Relaxed structures from a DFT study of an adlayer of MoCp on Mo/Si-terminated tetragonal MoSi2(110)

They can include metastable forms and reference structures, such as a clean host or a free molecule. Learned potentials proposed many of the starting structures, and made any amorphous part.

A slab (C40H40Mo44Si72), relaxed in rev-vdW-DF2 with the first 54 atoms held:
196
Lattice="13.6297 0 0 -6.8034 11.8102 0 0 0 27.5" pbc="T T F"
Si 3.422 0.648 6
Si 7.966 0.648 6
Si 12.509 0.648 6
Mo 1.138 1.968 6
Mo 5.681 1.968 6
Mo 10.224 1.968 6
Si -1.147 3.289 6
Si 3.396 3.289 6
Si 7.94 3.289 6
Si 1.154 4.585 6
Si 5.698 4.585 6
Si 10.241 4.585 6
Mo -1.13 5.905 6
Mo 3.413 5.905 6
Mo 7.956 5.905 6
Si -3.415 7.226 6
Si 1.129 7.226 6
Si 5.672 7.226 6
Si -1.113 8.521 6
Si 3.43 8.521 6
Si 7.973 8.521 6
Mo -3.398 9.842 6
Mo 1.145 9.842 6
Mo 5.689 9.842 6
Si -5.683 11.162 6
Si -1.139 11.162 6
Si 3.404 11.162 6
Mo 0 0 8.273
Mo 4.543 0 8.273
Mo 9.086 0 8.273
Si 2.259 1.321 8.273
Si 6.802 1.321 8.273
Si 11.345 1.321 8.273
Si 0.017 2.616 8.273
Si 4.56 2.616 8.273
Si 9.103 2.616 8.273
Mo -2.268 3.937 8.273
Mo 2.275 3.937 8.273
Mo 6.819 3.937 8.273
Si -0.009 5.257 8.273
Si 4.534 5.257 8.273
Si 9.077 5.257 8.273
Si -2.251 6.553 8.273
Si 2.292 6.553 8.273
Si 6.835 6.553 8.273
Mo -4.536 7.873 8.273
Mo 0.008 7.873 8.273
Mo 4.551 7.873 8.273
Si -2.277 9.194 8.273
Si 2.266 9.194 8.273
Si 6.809 9.194 8.273
Si -4.519 10.49 8.273
Si 0.024 10.49 8.273
Si 4.568 10.49 8.273
Mo 5.661 1.941 10.527
Mo 10.231 1.986 10.513
Si 7.923 3.292 10.526
Mo 7.97 5.92 10.517
Si 1.139 7.22 10.542
Si 5.669 7.204 10.545
Mo -3.385 9.837 10.524
Mo 1.138 9.845 10.529
Mo 5.686 9.825 10.526
Si -5.684 11.139 10.516
Si 3.391 11.178 10.512
Si 12.483 0.647 10.552
Si 3.409 0.653 10.579
Si 7.938 0.671 10.582
Mo 1.12 1.945 10.558
Si -1.148 3.284 10.566
Si 3.386 3.276 10.564
Si 1.136 4.572 10.581
Si 5.668 4.583 10.552
Si 10.23 4.607 10.594
Mo -1.132 5.907 10.58
Mo 3.399 5.888 10.555
Si -3.41 7.216 10.585
Si -1.106 8.533 10.562
Si 3.426 8.513 10.552
Si 7.968 8.508 10.571
Si -1.129 11.171 10.565
Mo 9.098 0.041 12.688
Mo 6.775 3.963 12.656
Si -4.519 10.47 12.721
Si 4.491 10.525 12.719
Mo 6.818 11.743 12.732
Si -0.05 2.496 12.82
Si 4.559 2.651 12.767
Si 9.077 2.651 12.751
Mo -2.268 3.944 12.835
Mo 2.234 3.925 12.793
Si 2.278 6.516 12.8
Si 6.794 6.545 12.757
Mo -4.511 7.896 12.788
Mo 0.083 7.902 12.783
Mo 4.539 7.914 12.765
Si 6.801 9.129 12.846
Si -2.29 9.224 12.789
Si 2.314 9.338 12.753
Si -0.001 10.433 12.845
Mo -2.274 11.803 12.802
Si 2.185 1.276 12.933
Si 11.277 1.398 12.862
Si 6.855 1.477 12.948
Si 8.945 5.152 12.855
Si 0.059 5.369 12.889
Si -2.156 6.691 12.859
Si 4.511 5.207 13.043
H 3.784 0.475 14.544
H -0.462 8.351 14.652
H 8.675 1.151 14.755
Mo 2.58 7.972 14.82
H 8.533 8.474 14.805
Mo 0.145 3.818 14.874
H 9.271 4.398 14.944
Mo 10.152 5.821 14.879
Mo 5.165 9.401 14.896
Mo 4.765 11.75 14.898
Mo 0.392 1.054 15.018
C -2.001 4.152 14.995
Mo 2.768 5.354 15.038
H 1.653 10.381 15.013
Mo 0.043 11.737 14.964
C 4.739 0.268 15.15
H -0.995 6.21 15.22
H 7.288 6.062 15.256
C 0.512 8.441 15.262
C 8.915 7.616 15.408
H 3.416 2.54 15.507
H -2.214 9.876 15.512
H -4.354 10.62 15.475
H 5.453 2.354 15.664
C -1.348 5.301 15.704
C 1.006 9.757 15.711
H 11.164 2.136 15.81
C 8.186 6.418 15.751
C -1.829 10.831 15.845
C 8.744 1.075 15.875
C 5.402 1.31 15.922
C 11.735 3.053 15.924
H 5.745 6.886 15.96
H 6.876 9.776 16.039
C -5.088 11.19 16.038
C 3.354 3.412 16.137
H 5.419 4.315 16.114
C 7.188 10.818 16.229
C -3.585 7.667 16.296
H -2.809 8.423 16.323
H 3.167 11.04 16.342
H 7.835 3.022 16.414
C 4.375 4.362 16.424
H 0.373 6.544 16.431
C 0.684 7.569 16.401
C 9.809 0.31 16.512
H 3.351 7.67 16.633
C 5.547 7.726 16.616
C 8.508 2.209 16.686
C 2.14 3.886 16.712
C 4.243 8.374 16.673
C 1.96 0.563 16.795
H 1.238 3.272 16.802
H 2.918 1.056 16.917
C 8.839 5.782 16.853
C 13.36 0.006 17.049
C -0.93 4.836 16.998
C 5.918 0.698 17.102
C -1.29 3.492 17.13
C 1.303 9.642 17.117
C -1.156 11.131 17.061
C -3.647 6.542 17.167
H 8.53 4.863 17.341
C 3.814 5.356 17.28
C 0.745 0.953 17.402
C 2.444 5.08 17.442
C 1.078 8.343 17.534
H 5.576 11.735 17.51
C 6.32 8.155 17.706
H 1.63 10.469 17.74
C 10.04 0.919 17.775
H -0.446 5.427 17.772
H 4.362 6.162 17.75
H -0.843 10.404 17.805
H 6.496 1.2 17.873
C 9.268 2.091 17.863
H -2.905 6.291 17.921
H 7.349 7.865 17.914
C 4.312 9.232 17.852
H -1.159 2.886 18.023
H 1.75 5.66 18.042
H 0.623 1.789 18.082
H 3.515 9.869 18.217
H 1.243 7.959 18.541
C 5.553 9.078 18.46
H 10.692 0.538 18.562
H 9.271 2.788 18.702
H 5.905 9.626 19.334

A slab (C40H40Mo44Si72), relaxed in rev-vdW-DF2 with the first 54 atoms held:
196
Lattice="13.6297 0 0 -6.8034 11.8102 0 0 0 27.5" pbc="T T F"
Si 3.422 0.648 6
Si 7.966 0.648 6
Si 12.509 0.648 6
Mo 1.138 1.968 6
Mo 5.681 1.968 6
Mo 10.224 1.968 6
Si -1.147 3.289 6
Si 3.396 3.289 6
Si 7.94 3.289 6
Si 1.154 4.585 6
Si 5.698 4.585 6
Si 10.241 4.585 6
Mo -1.13 5.905 6
Mo 3.413 5.905 6
Mo 7.956 5.905 6
Si -3.415 7.226 6
Si 1.129 7.226 6
Si 5.672 7.226 6
Si -1.113 8.521 6
Si 3.43 8.521 6
Si 7.973 8.521 6
Mo -3.398 9.842 6
Mo 1.145 9.842 6
Mo 5.689 9.842 6
Si -5.683 11.162 6
Si -1.139 11.162 6
Si 3.404 11.162 6
Mo 0 0 8.273
Mo 4.543 0 8.273
Mo 9.086 0 8.273
Si 2.259 1.321 8.273
Si 6.802 1.321 8.273
Si 11.345 1.321 8.273
Si 0.017 2.616 8.273
Si 4.56 2.616 8.273
Si 9.103 2.616 8.273
Mo -2.268 3.937 8.273
Mo 2.275 3.937 8.273
Mo 6.819 3.937 8.273
Si -0.009 5.257 8.273
Si 4.534 5.257 8.273
Si 9.077 5.257 8.273
Si -2.251 6.553 8.273
Si 2.292 6.553 8.273
Si 6.835 6.553 8.273
Mo -4.536 7.873 8.273
Mo 0.008 7.873 8.273
Mo 4.551 7.873 8.273
Si -2.277 9.194 8.273
Si 2.266 9.194 8.273
Si 6.809 9.194 8.273
Si -4.519 10.49 8.273
Si 0.024 10.49 8.273
Si 4.568 10.49 8.273
Si 3.43 0.646 10.524
Si 12.521 0.622 10.549
Mo 1.135 1.941 10.492
Mo 10.221 1.948 10.528
Mo 5.701 1.99 10.506
Si -1.135 3.29 10.531
Si 3.431 3.295 10.497
Si 1.153 4.596 10.506
Si 10.262 4.592 10.541
Mo -1.125 5.918 10.53
Mo 3.418 5.926 10.531
Mo -3.422 9.829 10.546
Mo 1.141 9.841 10.534
Si -1.137 11.157 10.538
Si 7.949 0.661 10.554
Si 7.954 3.281 10.55
Si 5.704 4.595 10.576
Mo 7.945 5.895 10.566
Si -3.414 7.224 10.583
Si 1.122 7.227 10.609
Si 5.651 7.231 10.585
Si -1.147 8.513 10.58
Si 3.4 8.528 10.595
Si 7.934 8.511 10.583
Mo 5.673 9.84 10.576
Si -5.693 11.15 10.605
Si 3.417 11.161 10.585
Mo 2.312 3.918 12.599
Mo 4.55 0.061 12.673
Si 2.368 1.445 12.688
Si 11.535 1.409 12.724
Si 0.096 2.616 12.735
Si 4.596 2.627 12.749
Mo -2.212 3.944 12.679
Mo 9.066 0.042 12.785
Si 6.77 1.262 12.828
Si 9.227 2.672 12.796
Mo 6.882 3.969 12.818
Si 0.051 5.152 12.788
Si 9.189 5.232 12.794
Si 4.534 5.261 12.804
Mo -0.069 7.878 12.827
Mo 4.469 7.91 12.819
Mo 9.061 7.86 12.815
Si -4.419 10.487 12.781
Si 0.009 10.516 12.774
Mo 0.067 0.013 12.86
Si 2.28 6.351 12.89
Si -2.337 6.495 12.949
Si 6.723 6.618 12.893
Si 6.718 9.156 12.924
Si 2.22 9.374 12.885
Si 4.552 10.541 12.939
Si -2.215 9.323 12.989
H 6.287 3.636 14.583
Mo 1.792 7.827 14.7
Mo 2.099 0.227 14.762
Mo 10.371 0.993 14.817
Mo 8.225 6.21 14.823
H 4.957 7.83 14.795
Mo -0.71 6.168 14.882
Mo 8.093 1.851 14.968
H -0.12 3.169 15.03
H 1.85 3.304 15.039
H 9.276 3.665 15.015
Mo -5.316 9.619 14.958
H 5.365 0.648 15.141
C 7.089 4.36 15.066
Mo -2.8 8.001 15.056
H 4.319 2.478 15.335
C 3.945 7.854 15.299
H 11.001 3.907 15.4
H 0.609 10.714 15.359
C 8.432 4.075 15.603
H 3.582 10.06 15.563
H -2.161 10.762 15.552
C 2.139 2.476 15.687
C -0.421 3.993 15.668
H 5.833 10.097 15.698
C 6.227 0.764 15.793
C 3.468 2.04 15.846
H 3.562 5.667 15.777
C 3.341 9.037 15.846
C -1.773 4.381 15.866
C 0.512 11.662 15.887
C 6.474 5.254 16.016
H 5.439 5.57 15.985
C 3.344 6.716 15.963
H 12.234 0.346 16.123
C -2.338 9.896 16.172
H 6.395 7.571 16.305
C 6.567 9.794 16.447
C 1.289 1.656 16.485
C 0.403 4.805 16.48
C -3.655 9.399 16.528
H 1.482 4.751 16.552
H 0.226 1.785 16.66
C 6.477 1.847 16.678
H -4.565 10.064 16.721
C 8.25 0.382 16.815
C 11.382 0.48 16.819
C 3.467 0.965 16.766
H 5.847 2.715 16.841
C 8.574 4.771 16.843
C -1.791 5.424 16.829
C 2.419 8.634 16.849
C -1.368 9.107 16.843
H -0.292 9.23 16.788
C 2.429 7.219 16.929
C 6.725 8.429 16.877
H 11.432 2.731 17.109
C 7.378 5.452 17.094
H 4.321 0.423 17.151
C 2.142 0.739 17.172
C -0.438 5.696 17.188
H -2.68 5.873 17.24
H 2.341 11.702 17.183
C 7.747 1.629 17.279
C -3.435 8.265 17.388
C 11.183 1.753 17.497
H 9.441 4.731 17.495
H 1.818 9.305 17.461
H 1.865 6.624 17.635
C -2.055 8.155 17.624
C 6.871 10.603 17.604
H 4.36 10.208 17.692
H 6.766 11.674 17.661
H -4.225 7.685 17.85
C 4.281 11.279 17.826
H 1.864 0.038 17.945
H -0.094 6.432 17.903
H 8.25 2.28 17.986
H 7.168 6.046 17.973
C 7.138 8.443 18.221
H -1.606 7.448 18.308
C 7.235 9.782 18.66
C 10.718 1.51 18.779
H 7.348 7.592 18.865
C 10.662 0.094 18.981
H 10.472 2.272 19.52
H 7.529 10.108 19.657
H 3.528 11.401 19.89

A slab (C40H40Mo44Si72), relaxed in rev-vdW-DF2 with the first 54 atoms held:
196
Lattice="13.6297 0 0 -6.8034 11.8102 0 0 0 27.5" pbc="T T F"
Si 3.422 0.648 6
Si 7.966 0.648 6
Si 12.509 0.648 6
Mo 1.138 1.968 6
Mo 5.681 1.968 6
Mo 10.224 1.968 6
Si -1.147 3.289 6
Si 3.396 3.289 6
Si 7.94 3.289 6
Si 1.154 4.585 6
Si 5.698 4.585 6
Si 10.241 4.585 6
Mo -1.13 5.905 6
Mo 3.413 5.905 6
Mo 7.956 5.905 6
Si -3.415 7.226 6
Si 1.129 7.226 6
Si 5.672 7.226 6
Si -1.113 8.521 6
Si 3.43 8.521 6
Si 7.973 8.521 6
Mo -3.398 9.842 6
Mo 1.145 9.842 6
Mo 5.689 9.842 6
Si -5.683 11.162 6
Si -1.139 11.162 6
Si 3.404 11.162 6
Mo 0 0 8.273
Mo 4.543 0 8.273
Mo 9.086 0 8.273
Si 2.259 1.321 8.273
Si 6.802 1.321 8.273
Si 11.345 1.321 8.273
Si 0.017 2.616 8.273
Si 4.56 2.616 8.273
Si 9.103 2.616 8.273
Mo -2.268 3.937 8.273
Mo 2.275 3.937 8.273
Mo 6.819 3.937 8.273
Si -0.009 5.257 8.273
Si 4.534 5.257 8.273
Si 9.077 5.257 8.273
Si -2.251 6.553 8.273
Si 2.292 6.553 8.273
Si 6.835 6.553 8.273
Mo -4.536 7.873 8.273
Mo 0.008 7.873 8.273
Mo 4.551 7.873 8.273
Si -2.277 9.194 8.273
Si 2.266 9.194 8.273
Si 6.809 9.194 8.273
Si -4.519 10.49 8.273
Si 0.024 10.49 8.273
Si 4.568 10.49 8.273
Mo 5.667 1.942 10.516
Mo 10.235 1.989 10.532
Si 7.927 3.29 10.547
Mo 3.407 5.897 10.541
Mo 7.969 5.916 10.539
Si 1.153 7.218 10.521
Si -1.114 8.539 10.528
Mo -3.405 9.83 10.519
Mo 1.147 9.839 10.501
Mo 5.684 9.828 10.534
Si -5.69 11.138 10.543
Si -1.162 11.188 10.545
Si 3.387 11.182 10.514
Si 3.403 0.642 10.575
Si 12.491 0.643 10.567
Si 7.94 0.68 10.587
Mo 1.13 1.937 10.565
Si -1.144 3.288 10.561
Si 3.398 3.281 10.554
Si 1.156 4.572 10.563
Si 5.678 4.579 10.567
Si 10.235 4.605 10.604
Mo -1.128 5.907 10.57
Si -3.419 7.211 10.582
Si 5.67 7.199 10.575
Si 3.433 8.506 10.563
Si 7.961 8.501 10.572
Si 0.012 10.448 12.636
Mo 9.088 0.04 12.713
Si 4.571 2.638 12.739
Mo 6.789 3.936 12.68
Mo 0.071 7.906 12.719
Si -4.514 10.485 12.749
Si 4.476 10.518 12.707
Si 11.281 1.43 12.843
Si -0.027 2.499 12.799
Si 9.084 2.637 12.807
Mo 2.272 3.94 12.755
Si 0.095 5.377 12.805
Si 6.808 6.505 12.832
Si 2.298 6.57 12.815
Si -2.133 6.693 12.839
Mo -4.516 7.884 12.793
Mo 4.52 7.904 12.799
Si 6.791 9.126 12.839
Si -2.294 9.221 12.773
Si 2.316 9.319 12.75
Mo 6.786 11.74 12.786
Mo -2.247 11.777 12.803
Mo -2.227 3.963 12.854
Si 8.983 5.14 12.916
Si 2.199 1.283 13.005
Si 6.878 1.431 13.03
Si 4.542 5.2 13.05
H -0.627 8.103 14.599
H 9.034 4.815 14.729
H 8.384 8.318 14.721
H 1.243 10.445 14.678
Mo 0.321 3.846 14.795
Mo -0.425 11.477 14.811
Mo 11.41 0.04 14.886
Mo -3.251 5.88 14.901
Mo 2.542 8.125 14.933
Mo 5.218 9.584 14.894
C -1.808 4.078 15.006
Mo 2.889 5.445 15.011
Mo 0.289 1.127 15.087
H -0.709 6.049 15.117
H 3.722 0.9 15.177
C 0.32 8.337 15.179
C 9.069 7.675 15.334
H 8.888 2.564 15.396
H 3.649 2.677 15.364
H -2.644 8.843 15.377
H -4.337 10.861 15.445
C 0.768 9.689 15.496
H 5.966 2.475 15.567
H 9.291 -0.001 15.737
C 4.63 0.649 15.717
C -1.262 5.294 15.689
H 6.086 7.024 15.714
C -3.252 8.046 15.798
H 11.447 2.114 15.938
C 5.786 1.484 15.969
C -1.546 2.993 15.953
C 3.503 3.5 16.039
H 6.976 9.784 16.02
H 7.692 6.045 16.07
C 8.638 6.568 16.147
C -5.099 11.339 16.055
H 5.537 4.434 16.199
C 9.283 2.105 16.302
H 3.71 7.443 16.329
C 0.748 7.484 16.258
C 7.219 10.837 16.251
C 9.786 0.75 16.391
C 4.478 4.447 16.445
H 0.511 6.449 16.398
C 2.228 3.911 16.55
C 5.801 7.735 16.487
C -2.005 11.274 16.512
H 1.353 3.232 16.611
C 4.457 8.305 16.55
H -2.696 10.444 16.59
C 1.573 9.584 16.67
C 1.845 0.708 16.854
C 6.617 0.812 16.918
C -2.915 7.214 16.887
H 2.745 1.29 17
C -0.971 4.926 17.079
C 9.654 6.294 17.11
H 2.081 10.418 17.14
C 6.509 11.754 17.089
C -1.183 3.587 17.235
C 1.512 8.261 17.154
C -0.801 11.395 17.236
H 7.54 1.191 17.334
C 3.838 5.386 17.305
C 2.467 5.067 17.367
H -1.983 7.268 17.442
C 0.604 0.966 17.468
H 5.518 11.615 17.511
C 9.341 2.686 17.554
C 6.482 8.053 17.669
C 10.069 0.535 17.802
H 9.008 3.689 17.805
H 4.334 6.19 17.841
C 4.402 8.968 17.847
H 9.632 5.523 17.872
H -0.66 5.604 17.875
H 7.51 7.796 17.913
H -0.394 10.638 17.902
H 1.717 5.591 17.951
H 2.013 7.885 18.042
H 0.4 1.786 18.147
H -1.129 3.045 18.177
H 3.545 9.486 18.259
H 3.635 11.43 18.255
C 9.84 1.719 18.484
C 5.619 8.818 18.494
H 10.002 1.881 19.55
H 5.885 9.251 19.458

A slab (C40H40Mo44Si72), relaxed in rev-vdW-DF2 with the first 54 atoms held:
196
Lattice="13.6297 0 0 -6.8034 11.8102 0 0 0 27.5" pbc="T T F"
Si 3.422 0.648 6
Si 7.966 0.648 6
Si 12.509 0.648 6
Mo 1.138 1.968 6
Mo 5.681 1.968 6
Mo 10.224 1.968 6
Si -1.147 3.289 6
Si 3.396 3.289 6
Si 7.94 3.289 6
Si 1.154 4.585 6
Si 5.698 4.585 6
Si 10.241 4.585 6
Mo -1.13 5.905 6
Mo 3.413 5.905 6
Mo 7.956 5.905 6
Si -3.415 7.226 6
Si 1.129 7.226 6
Si 5.672 7.226 6
Si -1.113 8.521 6
Si 3.43 8.521 6
Si 7.973 8.521 6
Mo -3.398 9.842 6
Mo 1.145 9.842 6
Mo 5.689 9.842 6
Si -5.683 11.162 6
Si -1.139 11.162 6
Si 3.404 11.162 6
Mo 0 0 8.273
Mo 4.543 0 8.273
Mo 9.086 0 8.273
Si 2.259 1.321 8.273
Si 6.802 1.321 8.273
Si 11.345 1.321 8.273
Si 0.017 2.616 8.273
Si 4.56 2.616 8.273
Si 9.103 2.616 8.273
Mo -2.268 3.937 8.273
Mo 2.275 3.937 8.273
Mo 6.819 3.937 8.273
Si -0.009 5.257 8.273
Si 4.534 5.257 8.273
Si 9.077 5.257 8.273
Si -2.251 6.553 8.273
Si 2.292 6.553 8.273
Si 6.835 6.553 8.273
Mo -4.536 7.873 8.273
Mo 0.008 7.873 8.273
Mo 4.551 7.873 8.273
Si -2.277 9.194 8.273
Si 2.266 9.194 8.273
Si 6.809 9.194 8.273
Si -4.519 10.49 8.273
Si 0.024 10.49 8.273
Si 4.568 10.49 8.273
Si 12.526 0.624 10.545
Mo 1.135 1.951 10.507
Mo 5.683 1.971 10.503
Mo 10.221 1.956 10.541
Si 3.411 3.286 10.509
Si 1.142 4.599 10.542
Si 10.26 4.585 10.547
Mo 3.412 5.921 10.534
Mo 7.967 5.906 10.527
Si -3.395 7.216 10.521
Si -1.1 8.509 10.528
Mo 5.675 9.833 10.539
Mo -3.414 9.85 10.535
Mo 1.162 9.861 10.541
Si -1.126 11.19 10.533
Si 3.418 0.641 10.563
Si 7.953 0.681 10.592
Si -1.134 3.292 10.556
Si 7.941 3.279 10.571
Si 5.705 4.586 10.552
Mo -1.113 5.932 10.556
Si 1.153 7.238 10.62
Si 5.663 7.231 10.557
Si 3.408 8.535 10.592
Si 7.936 8.518 10.555
Si -5.687 11.144 10.616
Si 3.416 11.172 10.575
Si -2.136 9.316 12.641
Si 11.502 1.348 12.735
Si 2.262 1.402 12.732
Si 4.592 2.643 12.744
Mo -2.259 3.923 12.699
Mo 2.291 3.898 12.65
Mo 6.853 3.933 12.739
Mo 9.094 7.811 12.74
Si 0.054 10.566 12.749
Mo 4.488 0.033 12.783
Mo 9.09 0.092 12.824
Si 0.034 2.601 12.794
Si 4.512 5.225 12.766
Si 9.112 5.238 12.783
Si 6.75 6.499 12.794
Mo 0.017 7.925 12.794
Mo 4.521 7.869 12.782
Si 4.576 10.506 12.834
Mo -6.762 11.756 12.799
Si 6.692 1.309 12.941
Si 9.166 2.751 12.876
Si 0.003 5.223 12.93
Si 2.241 6.376 12.901
Si 6.754 9.147 12.949
Si -2.218 6.475 12.969
Si 2.258 9.393 12.991
Si -4.532 10.343 12.96
H 5.261 7.595 14.589
Mo -2.811 8.304 14.695
Mo 2.577 0.171 14.763
Mo 10.214 1.38 14.825
H 2.227 3.405 14.773
Mo 8.248 6.622 14.797
Mo 2.061 7.824 14.867
H -1.14 9.867 14.933
Mo 7.926 2.043 15.057
H -0.097 3.626 15.138
H 8.693 4.286 15.064
H 5.955 4.766 15.105
Mo -0.702 6.547 15.138
C 4.267 7.674 15.147
C 2.403 2.471 15.347
H 10.904 4.276 15.323
Mo -5.276 9.179 15.255
H 0.989 10.846 15.253
H 5.472 0.362 15.527
H 4.627 2.433 15.527
H 3.819 5.498 15.604
H 4.177 9.884 15.583
H 1.017 9.133 15.702
C 3.664 2.035 15.834
H 12.19 2.24 15.752
C -0.527 4.365 15.803
C 3.674 6.549 15.847
C 3.872 8.874 15.838
H 5.549 11.389 15.794
H 0.311 1.852 15.938
C 8.025 4.351 15.95
C -1.908 4.722 15.889
C 6.645 4.816 15.95
C -1.054 9.304 15.876
C 0.813 11.699 15.894
C 1.379 1.762 16.048
C 6.393 0.594 16.057
C 0.148 8.498 16.182
C 11.766 1.605 16.536
C 11.874 0.181 16.568
C 8.596 0.487 16.733
C 0.185 5.076 16.805
H 9.603 0.103 16.92
C 3.41 1.07 16.855
C -2.038 5.703 16.912
H 5.924 8.255 16.922
C 3.086 8.491 16.944
C 2.004 0.945 17.008
C 6.617 1.638 16.996
H 1.241 4.956 17.019
H 8.093 6.606 17.004
C 2.953 7.075 16.953
C 8.104 7.706 16.951
C 6.955 8.563 17.049
C -1.613 9.775 17.064
H -2.461 10.443 17.102
H 5.908 2.393 17.324
C 8.475 4.433 17.316
C 6.275 5.031 17.287
H -2.969 6.122 17.274
C -4.357 8.476 17.276
C 7.977 1.563 17.416
C 7.424 9.851 17.406
H 4.168 0.591 17.467
C -0.754 5.883 17.495
H -3.36 8.086 17.454
H 6.81 10.733 17.539
H 9.483 4.198 17.645
H 5.285 5.332 17.626
H 2.611 9.187 17.63
C -4.799 9.791 17.56
H 2.399 6.498 17.688
C 0.205 8.556 17.65
H 1.47 0.37 17.753
C 11.357 2.051 17.823
H -4.164 10.594 17.902
C 4.7 11.581 17.872
H 8.462 2.194 18.147
H 11.225 3.089 18.12
C 7.399 4.795 18.12
C -0.853 9.286 18.153
H 4.66 10.555 18.235
H -0.551 6.525 18.341
H 0.955 8.075 18.271
C 11.2 0.92 18.637
H 7.425 4.923 19.201
H -1.058 9.462 19.21
H 10.868 0.922 19.674
